Relaxed structures: Fe(110) on MgGa2O4(001) (spinel structure)

The metal film is strained to fit the substrate, and the learned potential PET-MAD placed it. DFT then relaxed the substrate's upper half and the film's two nearest planes, with the rest of the film rigid.

The interface (48 Fe, 16 Ga, 8 Mg and 32 O atoms), relaxed in r2SCAN+rVV10:
104
Lattice="5.8832 5.8832 0 -5.8832 5.8832 0 0 0 25.2311" pbc="T T F"
O 0.004 2.979 5.5
O 0.004 5.614 5.52
O -0.006 9.092 5.522
O -0.005 11.727 5.5
O -2.819 3.093 5.712
O 2.822 3.096 5.731
O -3.066 5.73 5.709
O 3.06 5.731 5.735
Mg -1.439 1.466 5.757
Mg 1.44 1.476 5.753
Ga -1.409 4.402 5.764
Ga 1.422 4.412 5.784
Ga -1.426 10.294 5.784
Ga 1.407 10.305 5.764
Mg -0.001 7.354 6.497
O -4.273 4.397 7.688
O -1.611 4.428 7.688
O 1.621 4.428 7.715
O 4.261 4.395 7.716
Ga -2.906 5.873 7.773
Ga 2.908 5.879 7.814
O -4.199 7.348 7.779
O -1.558 7.348 7.798
O 1.556 7.36 7.799
O 4.197 7.361 7.781
Ga -2.91 8.829 7.816
Ga 2.905 8.835 7.774
Mg 0 4.412 8.787
Mg 0 10.296 8.787
Ga -1.462 1.507 9.724
O -2.944 5.982 9.731
O 2.943 6.092 9.745
Ga -4.427 7.317 9.723
O 2.945 8.728 9.733
Ga -1.433 7.323 9.794
Ga 1.435 7.388 9.791
O -2.948 8.612 9.752
O 0.01 0.15 9.9
O -0.018 2.795 9.909
O -0.023 5.997 9.973
O 0.028 8.713 9.981
Mg -2.941 4.415 10.912
Mg 2.956 2.958 11.708
Mg 2.922 5.841 11.694
O 1.367 1.556 11.822
O 1.42 7.246 11.796
O 4.499 7.256 11.815
O -1.405 7.45 11.796
Ga -0.028 2.953 11.87
Ga -5.869 5.873 11.862
O 1.47 4.351 11.985
O 4.4 4.456 11.988
Ga -0.046 5.899 12.006
Ga 0.064 8.816 12.025
O 1.316 10.357 12.034
O -1.32 4.38 12.059
Fe 1.179 1.672 14.04
Fe 1.627 4.177 14.018
Fe 4.174 4.549 14.013
Fe 4.586 7.074 14.044
Fe -2.717 5.575 14.131
Fe -0.811 3.673 14.224
Fe 2.586 8.993 14.185
Fe 0.71 10.914 14.218
Fe 2.03 6.627 14.259
Fe -2.174 7.987 14.294
Fe -0.347 6.131 14.498
Fe 0.202 8.469 14.505
Fe 0.184 2.617 16.187
Fe 2.609 3.136 16.191
Fe -1.791 4.594 16.239
Fe 3.133 5.567 16.182
Fe 5.562 6.081 16.183
Fe -3.762 6.56 16.19
Fe 3.63 8.022 16.205
Fe 1.647 9.989 16.25
Fe 0.7 5.043 16.272
Fe -1.328 7.072 16.346
Fe 1.19 7.508 16.343
Fe -0.843 9.546 16.28
Fe 1.153 1.651 18.275
Fe -0.808 3.612 18.275
Fe 1.643 4.102 18.275
Fe 4.094 4.592 18.275
Fe -2.77 5.573 18.275
Fe -0.318 6.063 18.275
Fe 2.133 6.553 18.275
Fe 4.584 7.044 18.275
Fe -2.279 8.024 18.275
Fe 0.172 8.514 18.275
Fe 2.623 9.005 18.275
Fe 0.662 10.966 18.275
Fe 0.172 2.631 20.294
Fe 2.623 3.121 20.294
Fe -1.789 4.592 20.294
Fe 0.662 5.082 20.294
Fe 3.114 5.573 20.294
Fe 5.565 6.063 20.294
Fe -3.75 6.553 20.294
Fe -1.299 7.043 20.294
Fe 1.153 7.534 20.294
Fe 3.604 8.024 20.294
Fe -0.808 9.495 20.294
Fe 1.643 9.985 20.294

The substrate's slab alone (16 Ga, 8 Mg and 32 O atoms), relaxed in r2SCAN+rVV10:
56
Lattice="5.8832 5.8832 0 -5.8832 5.8832 0 0 0 25.2311" pbc="T T F"
O 0.004 2.979 5.5
O 0.004 5.614 5.52
O -0.006 9.092 5.522
O -0.005 11.727 5.5
O -2.819 3.093 5.712
O 2.822 3.096 5.731
O -3.066 5.73 5.709
O 3.06 5.731 5.735
Mg -1.439 1.466 5.757
Mg 1.44 1.476 5.753
Ga -1.409 4.402 5.764
Ga 1.422 4.412 5.784
Ga -1.426 10.294 5.784
Ga 1.407 10.305 5.764
Mg -0.001 7.354 6.497
O -4.273 4.397 7.688
O -1.611 4.428 7.688
O 1.621 4.428 7.715
O 4.261 4.395 7.716
Ga -2.906 5.873 7.773
Ga 2.908 5.879 7.814
O -4.199 7.348 7.779
O -1.558 7.348 7.798
O 1.556 7.36 7.799
O 4.197 7.361 7.781
Ga -2.91 8.829 7.816
Ga 2.905 8.835 7.774
Mg 0 4.412 8.787
Mg 0 10.296 8.787
Ga -1.467 1.504 9.756
O -2.935 5.97 9.774
O 2.935 6.099 9.793
Ga -4.416 7.321 9.757
Ga -1.461 7.318 9.798
Ga 1.46 7.39 9.798
O -2.936 8.61 9.794
O 2.935 8.739 9.774
O 0.015 0.151 9.858
O -0.016 2.79 9.859
O -0.016 6.023 9.886
O 0.015 8.685 9.886
Mg -2.942 4.413 11.073
O -1.318 1.354 11.842
O 1.317 1.589 11.843
Ga -0.002 2.989 11.79
Mg 2.936 2.972 11.819
Ga 0.009 5.821 11.811
Mg 2.946 5.853 11.819
Ga -0.009 8.887 11.81
Ga 0.001 11.72 11.79
O 1.319 7.23 11.864
O -1.319 7.479 11.863
O -1.205 4.409 12.05
O 1.431 4.408 12.072
O -1.433 10.301 12.072
O 1.203 10.301 12.05

The strained film alone (48 Fe atoms), relaxed in r2SCAN+rVV10:
48
Lattice="5.8832 5.8832 0 -5.8832 5.8832 0 0 0 25.2311" pbc="T T F"
Fe -0.584 1.969 14.113
Fe 1.867 2.459 14.113
Fe -2.545 3.93 14.113
Fe -0.094 4.42 14.113
Fe 2.357 4.911 14.113
Fe 4.809 5.401 14.113
Fe -4.506 5.891 14.113
Fe -2.055 6.382 14.113
Fe 0.396 6.872 14.113
Fe 2.848 7.362 14.113
Fe -1.565 8.833 14.113
Fe 0.886 9.323 14.113
Fe 0.398 0.991 16.128
Fe -1.563 2.952 16.128
Fe 0.889 3.442 16.128
Fe 3.34 3.933 16.128
Fe -3.524 4.913 16.128
Fe -1.072 5.403 16.128
Fe 1.379 5.894 16.128
Fe 3.83 6.384 16.128
Fe -3.033 7.364 16.128
Fe -0.582 7.855 16.128
Fe 1.869 8.345 16.128
Fe -0.092 10.306 16.128
Fe -0.598 1.956 18.166
Fe 1.853 2.446 18.166
Fe -2.559 3.917 18.166
Fe -0.108 4.407 18.166
Fe 2.344 4.897 18.166
Fe 4.795 5.387 18.166
Fe -4.52 5.878 18.166
Fe -2.069 6.368 18.166
Fe 0.383 6.858 18.166
Fe 2.834 7.348 18.166
Fe -1.578 8.819 18.166
Fe 0.873 9.309 18.166
Fe 0.383 0.975 20.184
Fe -1.578 2.936 20.184
Fe 0.873 3.426 20.184
Fe 3.324 3.917 20.184
Fe -3.539 4.897 20.184
Fe -1.088 5.387 20.184
Fe 1.363 5.878 20.184
Fe 3.814 6.368 20.184
Fe -3.049 7.348 20.184
Fe -0.598 7.839 20.184
Fe 1.853 8.329 20.184
Fe -0.108 10.29 20.184
